Relaxed structures: R-3c IrF3(10-14) on Pnma Sr3SiO(100)

2 cells of IrF3(10-14) on 1 of Sr3SiO(100), with [20-2-1] along [001]; the film is strained by +2.9% and −1.7% in the plane and −1.5% along its normal. The learned potential PET-MAD placed the film on the substrate, for up to three pairs of terminations. DFT then relaxed up to 6 Å on each side of the interface, with the rest of the substrate held and the rest of the film rigid, and the same atoms of each slab alone.

The interface (84 F, 28 Ir, 14 O, 14 Si and 42 Sr atoms), relaxed in r2SCAN+rVV10:
182
Lattice="7.1204 0 0 0 10.0566 0 0 0 56" pbc="T T F"
Sr 1.285 0.062 6.767
Sr 1.285 4.967 6.766
Sr 3.932 2.515 7.836
O 3.379 0.053 8.058
O 3.379 4.97 8.056
Sr 3.501 7.544 8.082
Si 0.223 7.542 8.198
Si 0.118 2.514 8.313
Sr 5.576 5.193 9.504
Sr 5.574 9.891 9.505
Sr 2.043 0.248 10.119
Sr 2.043 4.779 10.118
Si 3.635 7.543 11.471
O 7.112 0.012 11.614
Sr 6.735 2.515 11.601
O 7.113 5.014 11.614
Sr 0.329 7.543 11.585
Si 3.574 2.515 11.774
Sr 5.162 5.318 13.191
Sr 5.162 9.767 13.191
Sr 1.602 0.29 13.544
Sr 1.602 4.738 13.544
Si 7.096 7.543 15.027
O 3.56 0 15.144
Sr 3.958 2.514 15.1
O 3.56 5.028 15.144
Sr 3.163 7.543 15.188
Si 0.025 2.514 15.261
Sr 5.519 5.318 16.744
Sr 5.519 9.767 16.744
Sr 1.958 0.29 17.098
Sr 1.958 4.738 17.098
Si 3.585 7.543 18.581
O 0 0 18.698
Sr 6.723 2.514 18.653
O 0 5.028 18.698
Sr 0.398 7.543 18.742
Si 3.535 2.514 18.815
Sr 5.162 5.318 20.298
Sr 5.162 9.767 20.298
Sr 1.602 0.29 20.651
Sr 1.602 4.738 20.651
Si 7.096 7.543 22.134
Sr 3.958 2.514 22.207
O 3.56 0 22.251
O 3.56 5.028 22.251
Sr 3.163 7.543 22.296
Si 0.025 2.514 22.368
Sr 5.519 5.318 23.851
Sr 5.519 9.767 23.851
Sr 1.958 0.29 24.205
Sr 1.958 4.738 24.205
Si 3.882 2.511 25.472
Si 3.685 7.544 25.472
O 7.052 5.056 25.681
O 7.049 10.03 25.683
Sr 7.038 2.516 26.007
Sr 0.366 7.544 26.026
Sr 4.963 5.123 27.233
Sr 4.963 9.974 27.236
Sr 2.984 2.542 28.607
O 3.091 5 28.724
O 3.08 10.028 28.726
Sr 2.972 7.581 28.759
Si 6.308 2.413 29.535
Si 6.355 7.425 29.525
Sr 0.952 4.954 29.919
Sr 0.928 10.024 29.936
Sr 4.291 0.262 30.827
Sr 4.319 5.26 30.82
F 2.285 1.561 30.908
F 2.29 6.516 30.988
F 6.338 4.604 31.512
F 6.305 9.615 31.495
Ir 6.767 2.737 32
F 1.403 3.751 31.99
Ir 6.763 7.759 31.998
F 1.395 8.779 31.986
Ir 3.203 2.918 32.071
Ir 3.197 7.94 32.076
F 4.963 1.973 32.411
F 4.957 6.99 32.401
F 0.395 1.102 32.984
F 0.408 6.144 33.001
F 4.054 4.415 33.132
F 4.035 9.459 33.117
F 6.552 3.582 34.011
F 6.534 8.616 34.005
F 2.815 1.816 34.116
F 2.826 6.845 34.126
Ir 0.04 0.245 34.85
F 1.831 4.355 34.826
F 1.823 9.383 34.821
Ir 3.604 0.228 34.917
F 5.378 1.145 34.913
Ir 0.048 5.275 34.853
Ir 3.613 5.254 34.92
F 5.386 6.174 34.914
F 0.755 1.926 35.716
F 4.392 3.571 35.725
F 0.754 6.96 35.714
F 4.39 8.605 35.725
F 3.213 1.085 36.656
F 6.77 4.445 36.654
F 3.213 6.113 36.656
F 6.77 9.473 36.654
F 5.718 1.863 37.487
Ir 0.378 2.768 37.489
Ir 3.938 2.766 37.489
F 2.159 3.673 37.494
F 5.718 6.891 37.487
Ir 0.378 7.796 37.489
Ir 3.938 7.795 37.489
F 2.159 8.701 37.494
F 1.105 1.091 38.325
F 4.672 4.442 38.324
F 1.105 6.119 38.325
F 4.672 9.47 38.324
F 3.524 1.931 39.266
F 7.088 3.599 39.268
F 3.524 6.959 39.266
F 7.088 8.627 39.268
Ir 0.693 0.252 40.101
Ir 4.253 0.253 40.1
F 6.034 1.159 40.105
F 2.473 4.377 40.099
Ir 0.693 5.281 40.101
Ir 4.253 5.282 40.1
F 6.034 6.187 40.105
F 2.473 9.405 40.099
F 1.427 1.928 40.936
F 4.98 3.605 40.937
F 1.427 6.956 40.936
F 4.98 8.633 40.937
F 3.842 1.085 41.88
F 0.279 4.445 41.877
F 3.842 6.113 41.88
F 0.279 9.473 41.877
F 6.348 1.863 42.71
Ir 1.007 2.768 42.712
Ir 4.568 2.766 42.712
F 2.788 3.673 42.717
F 6.348 6.891 42.71
Ir 1.007 7.796 42.712
Ir 4.568 7.795 42.712
F 2.788 8.701 42.717
F 1.734 1.091 43.548
F 5.302 4.442 43.547
F 1.734 6.119 43.548
F 5.302 9.47 43.547
F 4.186 1.916 44.495
F 0.625 3.619 44.492
F 4.186 6.945 44.495
F 0.625 8.647 44.492
Ir 4.906 0.245 45.352
Ir 1.344 0.263 45.353
F 6.682 1.164 45.366
F 3.122 4.374 45.37
Ir 1.344 5.291 45.353
Ir 4.906 5.273 45.352
F 6.682 6.192 45.366
F 3.122 9.402 45.37
F 2.061 1.959 46.216
F 5.622 3.575 46.212
F 2.061 6.987 46.216
F 5.622 8.603 46.212
F 4.527 1.126 47.105
F 0.964 4.415 47.109
F 4.527 6.155 47.105
F 0.964 9.444 47.109
Ir 1.82 2.771 48.017
Ir 5.38 2.769 48.016
Ir 1.82 7.799 48.017
Ir 5.38 7.797 48.016
F 0.029 1.835 48.111
F 3.588 3.704 48.105
F 0.029 6.864 48.111
F 3.588 8.732 48.105
F 2.6 1.506 49.206
F 6.148 4.033 49.216
F 2.6 6.534 49.206
F 6.148 9.061 49.216

The strained slab of R-3c IrF3(10-14) alone (84 F and 28 Ir atoms), relaxed in r2SCAN+rVV10:
112
Lattice="7.1204 0 0 0 10.0566 0 0 0 32" pbc="T T F"
F 6.03 4.075 6.939
F 6.03 9.103 6.939
F 2.465 1.405 6.956
F 2.466 6.433 6.957
F 4.981 1.826 8.077
Ir 3.186 2.724 8.126
Ir 6.746 2.769 8.124
F 1.421 3.667 8.076
F 4.981 6.854 8.078
Ir 3.186 7.753 8.126
Ir 6.746 7.798 8.124
F 1.421 8.695 8.076
F 0.49 1.122 9.037
F 4.051 4.373 9.034
F 0.489 6.151 9.037
F 4.052 9.402 9.034
F 2.989 1.975 9.945
F 6.552 3.512 9.947
F 2.99 7.004 9.946
F 6.551 8.541 9.947
Ir 0.102 0.218 10.761
Ir 3.663 0.244 10.76
F 5.447 1.139 10.758
F 1.887 4.35 10.759
Ir 0.103 5.245 10.761
Ir 3.663 5.272 10.76
F 5.447 6.168 10.758
F 1.887 9.378 10.759
F 0.824 1.883 11.62
F 4.383 3.607 11.621
F 0.824 6.911 11.62
F 4.383 8.634 11.62
F 3.264 1.062 12.562
F 6.821 4.422 12.56
F 3.264 6.09 12.562
F 6.821 9.45 12.56
F 5.769 1.84 13.393
Ir 0.429 2.745 13.395
Ir 3.99 2.744 13.395
F 2.21 3.65 13.4
F 5.769 6.868 13.393
Ir 0.429 7.773 13.395
Ir 3.99 7.772 13.395
F 2.21 8.679 13.4
F 1.156 1.068 14.232
F 4.724 4.419 14.23
F 1.156 6.096 14.232
F 4.724 9.447 14.23
F 3.576 1.908 15.172
F 0.019 3.576 15.174
F 3.576 6.936 15.172
F 0.019 8.605 15.174
Ir 0.744 0.229 16.007
Ir 4.304 0.231 16.006
F 6.085 1.136 16.011
F 2.524 4.354 16.005
Ir 0.744 5.258 16.007
Ir 4.304 5.259 16.006
F 6.085 6.164 16.011
F 2.524 9.382 16.005
F 1.478 1.905 16.842
F 5.031 3.582 16.843
F 1.478 6.933 16.842
F 5.031 8.61 16.843
F 3.894 1.062 17.786
F 0.33 4.422 17.783
F 3.894 6.09 17.786
F 0.33 9.45 17.783
F 6.399 1.84 18.616
Ir 1.059 2.745 18.618
Ir 4.619 2.744 18.618
F 2.84 3.65 18.623
F 6.399 6.868 18.616
Ir 1.059 7.773 18.618
Ir 4.619 7.772 18.618
F 2.84 8.679 18.623
F 1.786 1.068 19.455
F 5.353 4.419 19.453
F 1.786 6.096 19.455
F 5.353 9.447 19.453
F 4.237 1.894 20.401
F 0.676 3.596 20.398
F 4.237 6.922 20.401
F 0.676 8.624 20.398
Ir 1.395 0.24 21.26
Ir 4.957 0.222 21.258
F 6.734 1.141 21.272
F 3.174 4.351 21.276
Ir 1.395 5.268 21.26
Ir 4.957 5.25 21.258
F 6.734 6.169 21.272
F 3.174 9.379 21.276
F 2.112 1.936 22.123
F 5.673 3.552 22.118
F 2.112 6.965 22.123
F 5.673 8.58 22.118
F 4.578 1.103 23.011
F 1.015 4.393 23.015
F 4.578 6.132 23.011
F 1.015 9.421 23.015
Ir 1.871 2.748 23.923
Ir 5.431 2.746 23.922
Ir 1.871 7.776 23.923
Ir 5.431 7.774 23.922
F 0.081 1.813 24.017
F 3.639 3.681 24.012
F 0.081 6.841 24.017
F 3.639 8.709 24.012
F 2.651 1.483 25.113
F 6.199 4.01 25.122
F 2.651 6.511 25.113
F 6.199 9.038 25.122

The interface (84 F, 28 Ir, 14 O, 14 Si and 42 Sr atoms), relaxed in r2SCAN+rVV10:
182
Lattice="7.1204 0 0 0 10.0566 0 0 0 57.6" pbc="T T F"
Sr 1.285 0.062 6.942
Sr 1.285 4.967 6.941
Sr 3.932 2.515 8.012
O 3.379 0.053 8.233
O 3.379 4.97 8.231
Sr 3.501 7.544 8.258
Si 0.223 7.542 8.373
Si 0.118 2.514 8.488
Sr 5.576 5.193 9.679
Sr 5.574 9.891 9.68
Sr 2.043 0.248 10.294
Sr 2.043 4.779 10.293
Si 3.635 7.543 11.646
O 7.112 0.012 11.79
Sr 6.735 2.515 11.776
O 7.113 5.014 11.789
Sr 0.329 7.543 11.761
Si 3.574 2.515 11.949
Sr 5.162 5.318 13.366
Sr 5.162 9.767 13.366
Sr 1.602 0.29 13.719
Sr 1.602 4.738 13.719
Si 7.096 7.543 15.202
O 3.56 0 15.319
Sr 3.958 2.514 15.275
O 3.56 5.028 15.319
Si 0.025 2.514 15.436
Sr 3.163 7.543 15.364
Sr 5.519 5.318 16.919
Sr 5.519 9.767 16.919
Sr 1.958 0.29 17.273
Sr 1.958 4.738 17.273
Sr 6.723 2.514 18.829
Si 3.585 7.543 18.756
O 0 0 18.873
O 0 5.028 18.873
Sr 0.398 7.543 18.917
Si 3.535 2.514 18.99
Sr 5.162 5.318 20.473
Sr 5.162 9.767 20.473
Sr 1.602 0.29 20.826
Sr 1.602 4.738 20.826
Si 7.096 7.543 22.309
O 3.56 0 22.427
Sr 3.958 2.514 22.382
O 3.56 5.028 22.427
Si 0.025 2.514 22.544
Sr 3.163 7.543 22.471
Sr 5.519 5.318 24.027
Sr 5.519 9.767 24.027
Sr 1.958 0.29 24.38
Sr 1.958 4.738 24.38
Si 3.616 7.531 25.726
Sr 6.757 2.511 25.821
O 0.023 5.049 25.836
O 0.025 10.04 25.824
Si 3.599 2.501 26.043
Sr 0.292 7.544 25.957
Sr 4.91 5.155 27.775
Sr 4.902 9.888 27.792
Sr 1.374 0.212 27.995
Sr 1.354 4.794 28.023
Si 6.321 2.52 28.879
Si 6.885 7.56 29.101
O 3.208 5.006 29.281
O 3.181 9.898 29.286
Sr 3.205 7.477 30.113
Sr 3.343 2.541 30.201
F 0.763 7.893 30.769
F 1.028 2.985 30.953
F 4.817 6.3 31.417
F 4.734 1.181 31.555
Sr 6.677 4.76 31.833
Sr 6.701 9.864 31.875
F 2.958 8.285 32.457
F 3.03 3.287 32.587
Ir 1.202 7.29 32.821
Ir 1.279 2.305 32.922
Ir 4.822 7.594 32.977
Ir 4.864 2.538 33.053
F 6.585 1.601 33.442
F 6.521 6.621 33.385
F 3.891 0.754 33.991
F 0.46 4.391 34.013
F 3.977 5.768 33.953
F 0.388 9.384 34.052
F 1.582 6.823 34.73
F 1.556 1.791 34.845
F 5.116 3.526 34.807
F 4.987 8.505 34.795
F 2.603 4.253 35.674
F 2.56 9.264 35.706
Ir 4.344 0.085 35.763
Ir 0.804 0.16 35.779
Ir 4.388 5.131 35.755
Ir 0.847 5.213 35.752
F 6.16 6.065 35.847
F 6.117 1.015 35.852
F 3.68 1.795 36.624
F 0.129 3.545 36.63
F 3.67 6.813 36.628
F 0.099 8.531 36.623
F 1.253 0.981 37.566
F 4.816 4.34 37.564
F 1.253 6.009 37.566
F 4.816 9.369 37.564
F 5.868 1.758 38.397
Ir 0.527 2.662 38.399
Ir 4.088 2.663 38.399
F 2.307 3.569 38.404
F 5.868 6.787 38.397
Ir 0.527 7.69 38.399
Ir 4.088 7.691 38.399
F 2.307 8.597 38.404
F 3.361 0.986 39.235
F 6.914 4.338 39.234
F 3.361 6.015 39.235
F 6.914 9.366 39.234
F 0.942 1.826 40.176
F 4.498 3.495 40.178
F 0.942 6.855 40.176
F 4.498 8.523 40.178
Ir 0.213 0.149 41.01
Ir 3.773 0.148 41.011
F 5.552 1.054 41.015
F 1.993 4.272 41.009
Ir 0.213 5.177 41.01
Ir 3.773 5.176 41.011
F 5.552 6.083 41.015
F 1.993 9.301 41.009
F 3.039 1.823 41.846
F 6.606 3.501 41.847
F 3.039 6.852 41.846
F 6.606 8.529 41.847
F 0.624 0.981 42.789
F 4.187 4.34 42.787
F 0.624 6.009 42.789
F 4.187 9.369 42.787
F 5.239 1.758 43.62
Ir 3.459 2.663 43.622
Ir 7.019 2.662 43.622
F 1.678 3.569 43.627
F 5.239 6.787 43.62
Ir 3.459 7.691 43.622
Ir 7.019 7.69 43.622
F 1.678 8.597 43.627
F 2.732 0.986 44.458
F 6.285 4.338 44.457
F 2.732 6.015 44.458
F 6.285 9.366 44.457
F 0.29 1.823 45.404
F 3.85 3.502 45.404
F 0.29 6.852 45.404
F 3.85 8.531 45.404
Ir 6.671 0.148 46.248
Ir 6.671 5.176 46.248
Ir 3.111 0.149 46.251
F 4.891 1.06 46.259
F 1.329 4.266 46.267
Ir 3.111 5.177 46.251
F 4.891 6.089 46.259
F 1.329 9.294 46.267
F 2.4 1.784 47.177
F 5.953 3.547 47.181
F 2.4 6.812 47.177
F 5.953 8.575 47.181
F 7.086 0.935 48.048
F 7.086 5.963 48.048
F 3.518 4.386 48.053
F 3.518 9.415 48.053
F 4.784 1.711 49.002
Ir 6.596 2.634 48.953
Ir 3.035 2.682 48.955
F 1.224 3.604 49.012
F 4.784 6.739 49.002
Ir 3.035 7.711 48.955
Ir 6.596 7.662 48.953
F 1.224 8.632 49.012
F 0.034 1.902 50.617
F 3.575 3.365 50.641
F 0.034 6.93 50.617
F 3.575 8.393 50.641

The strained slab of R-3c IrF3(10-14) alone (84 F and 28 Ir atoms), relaxed in r2SCAN+rVV10:
112
Lattice="7.1204 0 0 0 10.0566 0 0 0 33.6" pbc="T T F"
F 4.035 1.939 7.237
F 0.541 3.25 7.172
F 5.534 8.874 7.644
F 1.977 6.421 7.72
F 6.278 1.734 8.912
Ir 4.48 2.635 8.94
Ir 0.923 2.668 8.925
F 2.719 3.57 8.909
F 6.603 6.758 8.942
F 3.043 8.615 8.915
Ir 1.286 7.642 8.981
Ir 4.848 7.734 8.973
F 3.905 0.987 9.873
F 0.359 4.314 9.88
F 3.964 6.104 9.909
F 0.407 9.289 9.899
F 1.446 1.847 10.77
F 5.033 3.505 10.757
F 1.44 6.949 10.829
F 4.981 8.413 10.832
Ir 4.358 0.13 11.626
Ir 0.794 0.152 11.63
F 6.13 1.048 11.62
F 2.579 4.275 11.622
Ir 0.803 5.186 11.628
Ir 4.359 5.179 11.633
F 6.142 6.087 11.637
F 2.573 9.294 11.634
F 3.66 1.811 12.468
F 0.092 3.516 12.474
F 3.614 6.844 12.491
F 0.063 8.535 12.484
F 1.21 0.981 13.418
F 4.773 4.341 13.416
F 1.21 6.01 13.418
F 4.773 9.369 13.416
F 5.825 1.759 14.249
F 5.825 6.787 14.249
Ir 0.484 2.663 14.251
Ir 4.045 2.664 14.251
F 2.264 3.569 14.256
Ir 0.484 7.691 14.251
Ir 4.045 7.692 14.251
F 2.264 8.598 14.256
F 3.318 0.987 15.087
F 6.871 4.338 15.086
F 3.318 6.015 15.087
F 6.871 9.367 15.086
F 0.898 1.827 16.028
F 4.455 3.495 16.03
F 0.898 6.855 16.028
F 4.455 8.524 16.03
Ir 0.17 0.15 16.862
Ir 3.73 0.148 16.863
F 5.509 1.055 16.867
F 1.95 4.273 16.861
Ir 0.17 5.178 16.862
Ir 3.73 5.177 16.863
F 5.509 6.083 16.867
F 1.95 9.301 16.861
F 2.996 1.824 17.698
F 6.563 3.501 17.699
F 2.996 6.853 17.698
F 6.563 8.529 17.699
F 0.58 0.981 18.642
F 4.144 4.341 18.639
F 0.58 6.01 18.642
F 4.144 9.369 18.639
F 5.196 1.759 19.472
Ir 3.415 2.664 19.474
Ir 6.975 2.663 19.474
F 1.634 3.569 19.479
F 5.196 6.787 19.472
Ir 3.415 7.692 19.474
Ir 6.975 7.691 19.474
F 1.634 8.598 19.479
F 2.688 0.987 20.31
F 6.241 4.338 20.309
F 2.688 6.015 20.31
F 6.241 9.367 20.309
F 0.246 1.824 21.256
F 3.807 3.503 21.256
F 0.246 6.852 21.256
F 3.807 8.531 21.256
Ir 3.068 0.149 22.103
Ir 6.628 0.149 22.1
F 4.848 1.061 22.111
F 1.286 4.266 22.119
Ir 3.068 5.178 22.103
Ir 6.628 5.177 22.1
F 4.848 6.089 22.111
F 1.286 9.294 22.119
F 2.356 1.785 23.029
F 5.91 3.548 23.033
F 2.356 6.813 23.029
F 5.91 8.576 23.033
F 7.042 0.935 23.9
F 3.475 4.387 23.905
F 7.042 5.964 23.9
F 3.475 9.415 23.905
Ir 6.553 2.634 24.805
Ir 2.992 2.683 24.807
Ir 2.992 7.711 24.807
Ir 6.553 7.662 24.805
F 4.741 1.712 24.854
F 1.181 3.604 24.864
F 4.741 6.74 24.854
F 1.181 8.633 24.864
F 7.111 1.903 26.469
F 3.532 3.366 26.493
F 7.111 6.931 26.469
F 3.532 8.394 26.493
